Relaxed structures from a DFT study of interstitial B in HfO2 (P21/c)

They can include metastable forms, forms that only their symmetry keeps from distorting, and reference structures, such as a clean host or a free molecule. Many lattices were held, and may come from another functional. Learned potentials proposed many of the starting structures, and made any amorphous part.

A supercell with the defect (1 B, 32 Hf and 64 O atoms, charge +3), relaxed in r2SCAN:
97
Lattice="1.7293 0 -10.4475 9.3624 0 5.2101 -5.1136 -10.3633 0.0068" pbc="T T T"
O -1.357 -8.638 -9.652
Hf 0.405 -2.325 -9.35
Hf -2.51 -10.165 -8.912
O 4.343 -0.854 -8.673
O -0.614 -6.045 -8.599
O 1.126 -3.844 -7.969
O 1.009 -8.985 -7.911
O 1.541 -1.332 -7.727
O 1.852 -6.449 -7.575
B 3.206 -6.072 -7.186
O -1.786 -9.548 -6.994
O 3.314 -4.608 -6.942
Hf 5.041 -0.267 -6.76
Hf -0.03 -5.407 -6.685
Hf 5.381 -5.291 -6.696
Hf 2.165 -2.802 -6.286
Hf 7.346 -2.74 -6.298
Hf 2.083 -8.16 -6.214
O 3.807 -6.809 -6.122
O 3.955 -1.865 -6.108
O -1.181 -6.939 -6.037
O 0.564 -9.175 -5.282
O 5.694 -9.077 -5.347
O 0.627 -3.939 -5.334
O 5.812 -3.906 -5.293
O 1.097 -6.48 -5.089
O 6.222 -6.436 -5.126
O 1.145 -1.279 -5.141
O 6.219 -1.27 -5.118
O 2.947 -8.667 -4.422
O -2.211 -8.615 -4.389
O 2.943 -3.482 -4.426
O 8.091 -3.457 -4.401
Hf -0.48 -7.565 -4.1
Hf 4.676 -7.578 -4.099
Hf -0.462 -2.365 -4.138
Hf 4.659 -2.397 -4.13
Hf -3.347 -10.156 -3.702
Hf 1.734 -10.173 -3.657
Hf 1.755 -4.982 -3.685
Hf 6.945 -4.967 -3.66
O 3.5 -0.86 -3.463
O 3.474 -6.094 -3.404
O -1.635 -6.019 -3.448
O 8.587 -0.854 -3.416
O 0.181 -9.026 -2.696
O 5.29 -9.012 -2.72
O 5.347 -3.86 -2.729
O 0.185 -3.843 -2.74
O 0.657 -6.513 -2.486
O 5.82 -6.523 -2.517
O 0.68 -1.324 -2.528
O 5.796 -1.338 -2.506
O -2.627 -9.526 -1.799
O 2.509 -9.46 -1.8
O 2.51 -4.298 -1.821
O 7.642 -4.339 -1.775
Hf -0.93 -5.388 -1.56
Hf 4.23 -5.39 -1.536
Hf 4.228 -0.214 -1.542
Hf 9.329 -0.209 -1.531
Hf 1.319 -7.98 -1.08
Hf 6.442 -7.991 -1.08
Hf 1.336 -2.771 -1.147
Hf 6.444 -2.793 -1.092
O -2.094 -6.928 -0.844
O 3.061 -1.727 -0.83
O 8.172 -1.724 -0.824
O 2.98 -6.805 -0.709
O -0.272 -3.869 -0.183
O -0.252 -9.104 -0.102
O 4.837 -9.099 -0.095
O 4.872 -3.916 -0.121
O 0.183 -6.409 0.11
O 5.344 -6.438 0.091
O 0.26 -1.238 0.094
O 5.369 -1.244 0.094
O 2.056 -8.635 0.811
O 2.082 -3.467 0.795
O 7.178 -3.434 0.804
Hf -1.374 -7.627 1.011
Hf 3.781 -7.587 1.071
Hf 3.808 -2.346 1.054
Hf 0.789 -4.848 1.314
Hf 0.891 -10.145 1.532
Hf 6.022 -4.949 1.47
O 7.726 -0.854 1.791
O 2.398 -6.159 2.052
O 4.429 -9.027 2.497
O 4.41 -3.844 2.49
O 4.91 -6.515 2.677
O 4.922 -1.328 2.705
O 1.616 -9.505 3.429
O 6.683 -4.337 3.416
Hf 8.481 -0.199 3.676
Hf 5.561 -8.028 4.097
O 7.308 -1.697 4.417

A supercell with the defect (1 B, 32 Hf and 64 O atoms, charge +3), relaxed in HSE06:
97
Lattice="1.7293 0 -10.4475 9.3624 0 5.2101 -5.1136 -10.3633 0.0068" pbc="T T T"
O -1.346 -8.658 -9.673
Hf 0.402 -2.322 -9.348
Hf -2.506 -10.165 -8.91
O 4.333 -0.871 -8.656
O -0.62 -6.064 -8.581
O 1.14 -3.836 -7.978
O 1.024 -8.981 -7.919
O 1.529 -1.324 -7.718
O 1.85 -6.436 -7.56
B 3.203 -6.061 -7.184
O -1.772 -9.528 -7.014
O 3.321 -4.6 -6.958
Hf 5.039 -0.267 -6.76
Hf -0.034 -5.408 -6.683
Hf 5.377 -5.289 -6.697
Hf 2.164 -2.798 -6.282
Hf 7.352 -2.74 -6.297
Hf 2.093 -8.159 -6.216
O 3.795 -6.791 -6.11
O 3.942 -1.844 -6.089
O -1.196 -6.916 -6.016
O 5.704 -9.074 -5.353
O 0.579 -9.173 -5.292
O 0.637 -3.939 -5.342
O 5.825 -3.904 -5.304
O 1.085 -6.482 -5.08
O 6.208 -6.434 -5.122
O 1.135 -1.283 -5.132
O 6.208 -1.273 -5.111
O 2.958 -8.68 -4.439
O -2.198 -8.636 -4.409
O 2.954 -3.498 -4.444
O 8.105 -3.474 -4.42
Hf -0.483 -7.564 -4.1
Hf 4.674 -7.579 -4.096
Hf -0.467 -2.365 -4.136
Hf 4.656 -2.397 -4.131
Hf -3.342 -10.157 -3.7
Hf 1.738 -10.172 -3.658
Hf 1.761 -4.982 -3.685
Hf 6.95 -4.965 -3.661
O 3.465 -6.11 -3.387
O -1.649 -6.039 -3.428
O 3.489 -0.879 -3.444
O 8.575 -0.871 -3.395
O 0.191 -9.029 -2.704
O 5.3 -9.011 -2.727
O 5.36 -3.862 -2.738
O 0.198 -3.845 -2.747
O 0.646 -6.511 -2.478
O 5.812 -6.521 -2.512
O 0.67 -1.323 -2.519
O 5.787 -1.335 -2.5
O -2.615 -9.508 -1.818
O 2.518 -9.445 -1.818
O 2.522 -4.284 -1.838
O 7.656 -4.32 -1.796
Hf -0.934 -5.389 -1.56
Hf 4.227 -5.392 -1.535
Hf 4.225 -0.215 -1.543
Hf 9.322 -0.209 -1.53
Hf 1.325 -7.98 -1.082
Hf 6.447 -7.992 -1.08
Hf 1.342 -2.772 -1.148
Hf 6.449 -2.793 -1.092
O -2.11 -6.91 -0.827
O 3.051 -1.711 -0.812
O 8.16 -1.705 -0.802
O 2.973 -6.793 -0.694
O -0.257 -3.87 -0.189
O -0.242 -9.099 -0.11
O 4.846 -9.096 -0.1
O 4.884 -3.914 -0.129
O 0.172 -6.409 0.118
O 5.334 -6.44 0.097
O 0.249 -1.238 0.102
O 5.359 -1.245 0.101
O 2.069 -8.653 0.792
O 2.092 -3.48 0.777
O 7.192 -3.455 0.784
Hf -1.38 -7.63 1.003
Hf 3.779 -7.591 1.069
Hf 3.804 -2.345 1.053
Hf 0.793 -4.846 1.311
Hf 0.896 -10.144 1.533
Hf 6.025 -4.949 1.47
O 7.714 -0.873 1.812
O 2.386 -6.169 2.063
O 4.439 -9.031 2.491
O 4.417 -3.85 2.484
O 4.898 -6.514 2.682
O 4.912 -1.326 2.712
O 1.626 -9.491 3.414
O 6.698 -4.315 3.395
Hf 8.476 -0.2 3.678
Hf 5.562 -8.029 4.095
O 7.296 -1.677 4.439

A supercell with the defect (1 B, 32 Hf and 64 O atoms, charge +3), relaxed in PBEsol:
97
Lattice="1.7293 0 -10.4475 9.3624 0 5.2101 -5.1136 -10.3633 0.0068" pbc="T T T"
O -1.351 -8.64 -9.654
Hf 0.406 -2.32 -9.35
Hf -2.513 -10.16 -8.912
O 4.338 -0.857 -8.67
O -0.617 -6.043 -8.599
O 1.125 -3.842 -7.966
O 1.01 -8.987 -7.911
O 1.54 -1.331 -7.727
O 1.845 -6.452 -7.579
B 3.206 -6.071 -7.189
O -1.782 -9.545 -6.997
O 3.312 -4.604 -6.947
Hf 5.044 -0.271 -6.76
Hf -0.028 -5.411 -6.685
Hf 5.383 -5.296 -6.695
Hf 2.162 -2.804 -6.285
Hf 7.343 -2.746 -6.298
Hf 2.083 -8.161 -6.214
O 3.809 -6.809 -6.115
O 3.951 -1.862 -6.102
O -1.183 -6.938 -6.035
O 0.565 -9.176 -5.281
O 5.697 -9.079 -5.343
O 0.626 -3.939 -5.331
O 5.812 -3.907 -5.289
O 1.098 -6.479 -5.091
O 6.224 -6.437 -5.125
O 1.143 -1.278 -5.142
O 6.217 -1.27 -5.119
O 2.95 -8.667 -4.422
O -2.207 -8.616 -4.391
O 2.945 -3.482 -4.428
O 8.092 -3.456 -4.402
Hf -0.477 -7.56 -4.1
Hf 4.678 -7.572 -4.099
Hf -0.461 -2.36 -4.137
Hf 4.661 -2.392 -4.128
Hf -3.349 -10.152 -3.701
Hf 1.732 -10.168 -3.658
Hf 1.753 -4.977 -3.685
Hf 6.943 -4.962 -3.66
O 3.497 -0.861 -3.459
O 3.472 -6.093 -3.403
O -1.638 -6.02 -3.446
O 8.585 -0.853 -3.414
O 0.181 -9.026 -2.695
O 5.291 -9.01 -2.717
O 5.349 -3.859 -2.727
O 0.186 -3.843 -2.738
O 0.656 -6.514 -2.489
O 5.818 -6.523 -2.518
O 0.679 -1.325 -2.529
O 5.796 -1.338 -2.508
O -2.625 -9.526 -1.801
O 2.511 -9.462 -1.801
O 2.512 -4.299 -1.822
O 7.643 -4.339 -1.775
Hf -0.927 -5.394 -1.559
Hf 4.232 -5.396 -1.535
Hf 4.23 -0.218 -1.542
Hf 9.331 -0.214 -1.53
Hf 1.318 -7.985 -1.081
Hf 6.44 -7.996 -1.081
Hf 1.333 -2.776 -1.147
Hf 6.441 -2.798 -1.092
O -2.095 -6.93 -0.842
O 3.058 -1.726 -0.827
O 8.169 -1.725 -0.821
O 2.98 -6.808 -0.71
O -0.276 -3.867 -0.184
O -0.25 -9.104 -0.101
O 4.838 -9.1 -0.093
O 4.871 -3.916 -0.119
O 0.184 -6.407 0.106
O 5.343 -6.437 0.091
O 0.259 -1.238 0.092
O 5.368 -1.243 0.093
O 2.058 -8.636 0.81
O 2.084 -3.467 0.791
O 7.179 -3.434 0.804
Hf -1.371 -7.622 1.012
Hf 3.784 -7.585 1.07
Hf 3.809 -2.341 1.054
Hf 0.786 -4.843 1.314
Hf 0.888 -10.14 1.533
Hf 6.019 -4.945 1.471
O 7.723 -0.854 1.793
O 2.398 -6.159 2.052
O 4.429 -9.029 2.498
O 4.411 -3.843 2.492
O 4.91 -6.519 2.675
O 4.921 -1.33 2.703
O 1.618 -9.506 3.43
O 6.683 -4.341 3.416
Hf 8.483 -0.204 3.677
Hf 5.56 -8.033 4.097
O 7.305 -1.697 4.418

A supercell with the defect (1 B, 32 Hf and 64 O atoms, charge +3), relaxed in RPBE:
97
Lattice="1.7293 0 -10.4475 9.3624 0 5.2101 -5.1136 -10.3633 0.0068" pbc="T T T"
O -1.381 -8.595 -9.609
Hf 0.408 -2.325 -9.352
Hf -2.514 -10.162 -8.913
O 4.364 -0.818 -8.708
O -0.596 -6.005 -8.634
O 1.11 -3.848 -7.955
O 0.987 -8.988 -7.899
O 1.557 -1.341 -7.737
O 1.854 -6.476 -7.602
B 3.216 -6.09 -7.201
O -1.815 -9.591 -6.953
O 3.302 -4.627 -6.909
Hf 5.042 -0.269 -6.76
Hf -0.026 -5.408 -6.688
Hf 5.384 -5.291 -6.695
Hf 2.167 -2.802 -6.287
Hf 7.341 -2.742 -6.299
Hf 2.074 -8.163 -6.208
O 3.834 -6.851 -6.151
O -1.149 -6.985 -6.079
O 3.983 -1.91 -6.146
O 0.545 -9.18 -5.27
O 5.681 -9.082 -5.338
O 0.613 -3.942 -5.324
O 5.798 -3.91 -5.278
O 1.16 -1.271 -5.151
O 1.114 -6.475 -5.1
O 6.241 -6.436 -5.13
O 6.232 -1.265 -5.126
O 2.925 -8.638 -4.388
O 2.92 -3.444 -4.391
O 8.067 -3.421 -4.363
O -2.239 -8.569 -4.348
Hf -0.476 -7.563 -4.1
Hf 4.678 -7.576 -4.1
Hf -0.458 -2.365 -4.141
Hf 4.662 -2.395 -4.129
Hf -3.349 -10.154 -3.703
Hf 1.731 -10.173 -3.654
Hf 1.749 -4.981 -3.685
Hf 6.942 -4.969 -3.66
O -1.608 -5.977 -3.488
O 3.525 -0.819 -3.502
O 8.612 -0.817 -3.452
O 3.494 -6.059 -3.44
O 0.167 -9.02 -2.685
O 5.276 -9.008 -2.708
O 5.333 -3.857 -2.72
O 0.168 -3.838 -2.73
O 0.671 -6.517 -2.496
O 5.833 -6.528 -2.525
O 0.694 -1.329 -2.541
O 5.808 -1.344 -2.513
O -2.653 -9.565 -1.761
O 2.488 -9.496 -1.763
O 2.485 -4.332 -1.788
O 7.613 -4.38 -1.734
Hf -0.928 -5.389 -1.561
Hf 4.233 -5.39 -1.539
Hf 4.23 -0.213 -1.542
Hf 9.335 -0.211 -1.532
Hf 1.314 -7.98 -1.077
Hf 6.441 -7.991 -1.08
Hf 1.332 -2.772 -1.147
Hf 6.439 -2.794 -1.09
O -2.065 -6.968 -0.877
O 3.085 -1.765 -0.866
O 8.196 -1.765 -0.862
O 2.999 -6.835 -0.74
O -0.294 -3.869 -0.177
O -0.267 -9.11 -0.09
O 4.824 -9.104 -0.088
O 4.854 -3.921 -0.113
O 0.198 -6.405 0.097
O 5.358 -6.433 0.081
O 0.276 -1.234 0.083
O 5.382 -1.24 0.085
O 2.031 -8.6 0.846
O 2.063 -3.439 0.825
O 7.149 -3.391 0.846
Hf -1.367 -7.622 1.021
Hf 3.784 -7.587 1.069
Hf 3.811 -2.344 1.052
Hf 0.781 -4.844 1.317
Hf 0.887 -10.145 1.534
Hf 6.017 -4.949 1.471
O 7.75 -0.816 1.753
O 2.411 -6.133 2.03
O 4.415 -9.023 2.504
O 4.396 -3.836 2.494
O 4.922 -6.52 2.666
O 4.936 -1.333 2.696
O 1.596 -9.54 3.464
O 6.649 -4.385 3.458
Hf 8.486 -0.199 3.673
Hf 5.561 -8.027 4.1
O 7.333 -1.737 4.377
